Relaxed crystal structures

Rb2SnP2 (Ibam), relaxed in r2SCAN+rVV10:
{"group": "Ibam", "cell": {"a": 7.312, "b": 13.674, "c": 6.703}, "sites": [["Rb", "8j", 0.1548, 0.3525, 0], ["Sn", "4a", 0, 0, 0.25], ["P", "8j", 0.181, 0.1005, 0]]}
